Relaxed surfaces of ScCuGe (F-43m)

Miller indices refer to the conventional cell with roughly a = 6.0 Å. A slab's termination, or an adsorbate's site, needn't be the most stable one. Unless it was free, the lattice is the bulk crystal's, which may come from another functional.

A (100) slab (10 Cu, 10 Ge and 10 Sc atoms), relaxed in r2SCAN:
30
Lattice="5.9134 0 0 0 5.9134 0 0 0 29.6835" pbc="T T F"
Cu 1.478 4.435 7.823
Sc 3.16 0.204 8.942
Sc 5.71 2.753 8.942
Ge 2.947 2.967 8.923
Ge 0.01 5.903 8.923
Cu 1.478 1.478 10.415
Cu 4.435 4.435 10.414
Ge 2.967 0.01 11.881
Ge 5.903 2.946 11.881
Sc 2.956 2.958 11.891
Sc 0.001 5.912 11.891
Cu 4.435 1.478 13.368
Cu 1.478 4.435 13.357
Sc 2.953 0 14.842
Ge 5.911 0 14.842
Sc 0.004 2.957 14.842
Ge 2.959 2.957 14.842
Cu 1.478 1.478 16.326
Cu 4.435 4.435 16.316
Sc 0.001 0.001 17.792
Sc 2.956 2.955 17.792
Ge 5.903 2.967 17.803
Ge 2.967 5.903 17.803
Cu 4.435 1.478 19.27
Cu 1.478 4.435 19.269
Sc 5.71 3.161 20.742
Sc 3.16 5.71 20.742
Ge 0.01 0.01 20.761
Ge 2.947 2.947 20.761
Cu 1.478 1.478 21.861

A (100) slab (5 Cu, 5 Ge and 5 Sc atoms), relaxed in r2SCAN with the first 6 atoms held:
15
Lattice="4.1814 0 0 0 4.1814 0 0 0 28.2052" pbc="T T F"
Cu 0 2.091 11.885
Sc 0 0 13.363
Ge 2.091 2.091 13.363
Cu 2.091 0 14.842
Ge 0 0 16.32
Sc 2.091 2.091 16.32
Sc 0 0 7.399
Ge 2.091 2.091 7.48
Cu 2.091 0 8.934
Ge 0 0 10.404
Sc 2.091 2.091 10.404
Cu 0 2.091 17.791
Sc 0 0 19.18
Ge 2.091 2.091 19.395
Cu 2.091 0 20.654

A (111) slab (5 Cu, 5 Ge and 5 Sc atoms), relaxed in r2SCAN with the first 7 atoms held:
15
Lattice="4.1814 0 0 -2.0907 3.6212 0 0 0 30.2635" pbc="T T F"
Cu 0 0 11.718
Ge 0 2.414 12.571
Sc 0 0 14.278
Cu 0 2.414 15.132
Ge 2.091 1.207 15.985
Sc 0 2.414 17.692
Cu 2.091 1.207 18.546
Sc 0 2.414 7.495
Cu 2.091 1.207 8.249
Ge 0 0 9.141
Sc 2.091 1.207 10.84
Ge 0 0 19.386
Sc 2.091 1.207 21.114
Cu 0 0 22.099
Ge 0 2.414 22.449

A (331) slab (10 Cu, 10 Ge and 10 Sc atoms), relaxed in r2SCAN with the first 12 atoms held:
30
Lattice="4.1814 0 0 2.0907 9.1132 0 0 0 27.788" pbc="T T F"
Sc 4.181 3.837 11.52
Cu 2.091 2.398 11.859
Ge 4.181 0.959 12.198
Sc 2.091 7.195 12.877
Cu 4.181 5.756 13.216
Ge 2.091 4.317 13.555
Sc 2.091 1.439 14.233
Cu 0 0 14.572
Ge 4.181 7.674 14.911
Sc 4.181 4.796 15.59
Cu 2.091 3.357 15.929
Ge 4.181 1.919 16.268
Cu 2.091 0.433 7.394
Sc 4.181 2.453 7.995
Ge 2.091 8.887 8.084
Sc 2.091 6.222 8.744
Cu 4.181 4.793 9.099
Ge 2.091 3.41 9.536
Sc 2.091 0.545 10.056
Cu 2.091 8.149 10.515
Ge 4.181 6.721 10.794
Sc 2.091 8.303 17.076
Cu 4.181 6.736 17.244
Ge 2.091 5.295 17.617
Sc 2.091 1.975 18.247
Ge 4.181 8.468 19.104
Cu 4.181 0.609 19.442
Sc 4.181 5.781 19.6
Cu 2.091 4.101 19.788
Ge 4.181 3.012 19.999

A (311) slab (9 Cu, 9 Ge and 9 Sc atoms), relaxed in r2SCAN with the first 12 atoms held:
27
Lattice="4.1814 0 0 -2.0907 6.9341 0 0 0 30.5009" pbc="T T F"
Ge 0 3.782 11.907
Cu 0 1.261 12.353
Sc 2.091 5.673 12.799
Ge 2.091 0.63 13.69
Cu 0 5.043 14.136
Sc 0 2.521 14.582
Ge 2.091 4.413 15.473
Cu 2.091 1.891 15.919
Sc 0 6.304 16.365
Ge 0 1.261 17.256
Cu 2.091 5.673 17.702
Sc 2.091 3.152 18.148
Sc 0 1.604 7.751
Ge 2.091 3.153 8.402
Cu 2.091 0.579 8.821
Sc 0 4.919 9.102
Ge 2.091 6.881 10.082
Cu 2.091 4.426 10.584
Sc 2.091 1.894 11.038
Ge 0 5.02 18.919
Cu 0 2.458 19.488
Sc 2.091 6.825 20.139
Ge 2.091 1.932 20.804
Sc 0 4.177 21.501
Cu 0 6.834 22.131
Ge 2.091 5.628 22.631
Cu 2.091 3.211 22.835
